Zr3SnN (Cmcm)

This crystal was derived from Ti3SnN (Cmcm; itself a constructed crystal) by replacing Ti by Zr.

How was it computed?
The DFT code relaxed the cell in PBEsol, with the DFT code's soft PAW datasets, plane waves to 420 eV, Gaussian smearing of 0.1 eV. A copy was also relaxed with the hybrid HSE06, the machine-learned potential MACE-MPA-0 and r2SCAN.

Computing times, on virtual CPUs of a shared AMD EPYC server
Method | k-points | One run
PBEsol | 11×11×4 | 66 s on 1 CPU
r2SCAN | 11×11×4 | 73 s on 1 CPU
HSE06 | 10×10×4 | 39 s on 12 CPUs
HISS | 10×10×4 | 51 s on 12 CPUs
MACE-MPA-0 | n/a | under 1 s on 1 CPU
One run is the wall time to compute the 10-atom cell from scratch, at fixed geometry with those k-points, plus any analysis of its bands, orbitals and charges, which differs between methods.

HSE06 tends to make a metal's bands too wide and its moments too large, so a GGA is often nearer to measurement. The density of states is a broadened average over interpolated bands, and can be 20% or more from the value at the Fermi level itself.

Where are the atoms?
data_Zr3SnN
_symmetry_space_group_name_H-M 'Cmcm'
_symmetry_Int_Tables_number 63
_cell_length_a 3.423
_cell_length_b 11.689
_cell_length_c 8.948
_cell_angle_alpha 90
_cell_angle_beta 90
_cell_angle_gamma 90
loop_
_atom_site_label
_atom_site_fract_x
_atom_site_fract_y
_atom_site_fract_z
N1 0 0 0
Zr1 0 0.041 0.75
Zr2 0 0.6218 0.0399
Sn1 0 0.2522 0.25

What does the calculation predict?
Property | PBEsol | HSE06 | MACE-MPA-0 | r2SCAN
Formation energy (eV/atom) | −1.162 | −1.133 | −1.039 | −1.150
Volume per atom (Å³) | 17.90 | 18.15 | 18.27 | 18.37
Bulk modulus (GPa) | 146 | n/a | 143 | 144
Density of states at E_F (states/eV per atom) | 0.47 | 0.35 | n/a | 0.44
Shear modulus (GPa) | 70 | n/a | 62 | 72
Debye temperature from elasticity (K) | 388 | n/a | 367 | 393
Highest phonon at Γ (cm⁻¹) | 521 | 519 | 405 | 502

It has no band gap in PBEsol, and the states at the Fermi level are mainly Zr d. It has none in HSE06 or HISS either.

What is known of its stability?
At 0 K, PBEsol finds no imaginary vibration at the zone centre.